Relaxed surfaces of CdZn4S5 (I-4)

Miller indices refer to the conventional cell with roughly a = 8.7 Å, c = 5.5 Å. A slab's termination, or an adsorbate's site, needn't be the most stable one. Unless it was free, the lattice is the bulk crystal's, which may come from another functional.

A (210) slab (6 Cd, 30 S and 24 Zn atoms), relaxed in r2SCAN:
60
Lattice="5.4922 0 0 0 19.3655 0 0 0 24.2899" pbc="T T F"
S 3.927 19.304 7.041
S 4.208 7.919 7.134
S 4.245 3.72 7.164
S 4.089 11.656 7.253
S 4.125 15.48 7.26
Cd 3.047 5.814 7.646
Zn 3.044 1.898 7.721
Zn 3.046 9.734 7.79
Zn 3.041 13.575 7.797
Zn 3.022 17.375 7.766
Zn 5.404 7.796 9.112
Zn 5.432 11.593 9.13
Cd 5.393 19.357 9.088
Zn 5.406 3.864 9.159
S 1.23 13.539 9.181
Zn 5.423 15.481 9.173
S 1.381 2.035 9.271
S 1.185 5.828 9.308
S 1.308 9.692 9.272
S 1.371 17.316 9.327
S 3.947 7.727 10.995
S 4.048 3.871 11.117
S 4.173 11.507 11.149
S 3.963 0.013 11.236
Zn 2.667 1.963 11.24
Zn 2.654 5.77 11.158
Zn 2.687 9.694 11.192
S 4.154 15.606 11.178
Cd 2.682 13.552 11.274
Zn 2.676 17.426 11.287
Zn 5.422 3.876 13.003
Cd 5.428 7.751 13.016
Zn 5.413 19.339 13.05
S 1.217 1.924 13.054
S 1.408 5.696 13.112
S 1.427 9.795 13.141
Zn 5.433 11.608 13.098
Zn 5.401 15.532 13.132
S 1.302 17.432 13.173
S 1.201 13.575 13.295
S 4.117 3.986 14.963
S 4.054 11.61 15.018
S 3.931 15.474 14.982
S 4.127 19.267 15.019
Zn 2.676 5.821 15.117
S 3.976 7.763 15.109
Zn 2.66 17.438 15.131
Cd 2.647 1.945 15.202
Zn 2.686 9.709 15.16
Zn 2.658 13.506 15.178
Zn 0.276 3.927 16.524
Zn 0.295 7.727 16.493
Zn 0.3 11.569 16.5
Zn 0.298 0.038 16.569
Cd 0.301 15.488 16.644
S 1.379 5.822 17.03
S 1.343 9.646 17.037
S 1.499 17.582 17.126
S 1.181 1.998 17.249
S 1.462 13.383 17.156

A (132) slab (6 Cd, 30 S and 24 Zn atoms), relaxed in r2SCAN with the first 20 atoms held:
60
Lattice="6.7114 0 0 -2.217 15.8261 0 0 0 24.3357" pbc="T T F"
S 1.065 3.994 11.068
Zn 5.583 3.202 11.195
Zn 1.099 6.325 11.226
S 3.345 6.974 11.197
Cd 3.371 9.5 11.206
S -0.957 10.339 11.23
Zn -1.072 12.67 11.18
S 1.139 13.456 11.206
Zn 1.162 15.803 11.223
S 5.537 0.868 11.328
S 4.435 13.494 13.007
S 2.222 0.647 13.136
Cd 2.247 3.174 13.145
Zn 4.516 6.344 13.119
S 0.015 7.13 13.145
Zn 2.243 12.702 13.134
Zn 6.687 -0.001 13.165
S 4.63 4.012 13.169
Zn 0.038 9.477 13.162
S 2.196 10.368 13.267
S 5.496 0.819 7.061
S 1.136 3.732 7.192
S 3.592 7.141 7.232
S -1.024 10.258 7.254
S 1.149 13.455 7.292
Cd 1.405 6.12 7.687
Zn 5.813 2.938 7.76
Zn 3.704 9.326 7.761
Zn -0.795 12.429 7.796
Zn 1.394 15.646 7.762
S 2.187 10.33 9.129
Cd 6.648 0.035 9.164
Zn 2.228 3.182 9.159
Zn 4.479 6.343 9.217
Zn -0.012 9.53 9.208
Zn 2.196 12.673 9.21
S 2.326 0.847 9.332
S 4.448 3.979 9.273
S 4.448 13.336 9.279
S -0.059 7.2 9.391
S 3.307 7.184 14.949
Zn 3.349 0.03 15.129
S 5.57 0.817 15.052
Zn 1.111 6.401 15.142
S -1.129 10.177 15.073
S 1.246 13.525 15.07
Zn 5.581 3.164 15.178
S 1.046 4.043 15.213
Zn 3.331 9.519 15.165
Cd -1.142 12.706 15.176
Zn 2.486 2.926 16.576
Zn 0.375 9.326 16.56
Zn 2.573 12.5 16.61
Zn -1.982 15.649 16.576
Cd 4.783 6.139 16.669
S 2.247 0.736 17.039
S 4.497 3.747 17.141
S 2.33 10.311 17.103
S 0.251 7.165 17.154
S 4.454 13.531 17.287

A (100) slab (3 Cd, 15 S and 12 Zn atoms), relaxed in r2SCAN:
30
Lattice="5.4922 0 0 0 8.6605 0 0 0 28.3103" pbc="T T F"
S 1.388 3.222 7.93
Zn 0.016 4.828 8.229
S 4.108 6.315 8.809
Zn 0.37 1.811 9.421
Cd 2.76 4.421 9.816
S 1.434 8.568 9.786
Zn 5.427 7.046 10.654
S 4.156 2.511 10.755
Zn 2.681 0.78 11.512
S 1.206 5.263 11.621
S 3.987 7.717 12.359
Zn 5.45 3.479 12.477
S 1.446 1.838 13.217
Zn 2.683 6.021 13.282
Cd 5.481 0 14.155
S 4.065 4.33 14.155
Zn 2.683 2.639 15.028
S 1.446 6.823 15.093
Zn 5.45 5.182 15.833
S 3.987 0.943 15.952
S 1.206 3.398 16.69
Zn 2.681 7.881 16.799
S 4.156 6.149 17.555
Zn 5.427 1.614 17.656
S 1.434 0.093 18.524
Cd 2.76 4.24 18.495
Zn 0.37 6.849 18.89
S 4.108 2.345 19.501
Zn 0.016 3.833 20.081
S 1.388 5.438 20.38

A (310) slab (8 Cd, 40 S and 32 Zn atoms), relaxed in r2SCAN with the first 30 atoms held:
80
Lattice="10.9844 0 0 2.7461 13.6935 0 0 0 25.3348" pbc="T T F"
S 1.27 2.434 10.64
S 6.762 2.434 10.64
Zn 5.488 0.51 11.021
Zn 10.98 0.51 11.021
S 4.119 12.324 11.298
S 9.611 12.324 11.298
Zn 2.742 10.445 11.575
Zn 8.234 10.445 11.575
S 4.016 8.521 11.956
S 9.508 8.521 11.956
Zn 2.75 6.569 12.157
Zn 8.242 6.569 12.157
S 4.223 4.766 12.362
S 9.715 4.766 12.362
Cd 2.746 2.739 12.667
Cd 8.238 2.739 12.667
S 4.223 0.711 12.972
S 9.715 0.711 12.972
Zn 5.496 12.601 13.178
Zn 10.988 12.601 13.178
S 6.762 10.65 13.379
S 12.254 10.65 13.379
Zn 5.488 8.726 13.759
Zn 10.98 8.726 13.759
S 1.373 6.847 14.037
S 6.865 6.847 14.037
Zn 5.488 4.967 14.314
Zn 10.98 4.967 14.314
S 1.27 3.044 14.695
S 6.762 3.044 14.695
S 10.123 11.821 7.321
Cd 12.672 12.147 7.331
S 4.101 11.642 7.366
S 4.151 7.778 7.828
S 9.591 7.92 7.753
Zn 8.877 10.044 8.086
Zn 3.239 9.745 8.243
S 4.192 4.069 8.492
S 9.682 4.166 8.465
Zn 8.601 6.142 8.708
Zn 3.127 6.02 8.766
S 4.153 0.289 9.106
S 9.582 0.377 9.158
Zn 8.548 2.403 9.239
Zn 3.116 2.253 9.281
Zn 5.422 12.237 9.293
Zn 10.84 12.281 9.439
S 7.048 10.366 9.516
S 12.451 10.265 9.659
Cd 10.959 8.238 9.853
Cd 5.582 8.32 9.868
S 1.433 6.207 10.26
S 6.939 6.215 10.259
Zn 5.47 4.379 10.39
Zn 10.975 4.372 10.388
Zn 10.989 1.1 14.941
Zn 5.456 1.106 14.95
S 4.192 12.946 15.08
S 9.673 12.975 15.07
Cd 2.835 10.841 15.461
Cd 8.212 10.946 15.487
S 9.704 8.918 15.672
S 4.301 8.795 15.822
Zn 8.102 6.926 15.89
Zn 2.677 6.915 16.046
Zn 8.55 3.119 16.084
Zn 3.115 3.184 16.067
S 9.584 5.134 16.17
S 4.146 5.158 16.229
Zn 5.856 13.06 16.628
Zn 11.364 13.125 16.568
S 4.17 1.345 16.853
S 9.704 1.378 16.862
Zn 11.479 9.417 17.092
Zn 6.127 9.142 17.25
S 12.394 11.38 17.512
S 6.84 11.267 17.576
Cd 9.92 7.031 18.019
S 7.375 7.364 18.013
S 12.337 7.521 17.971
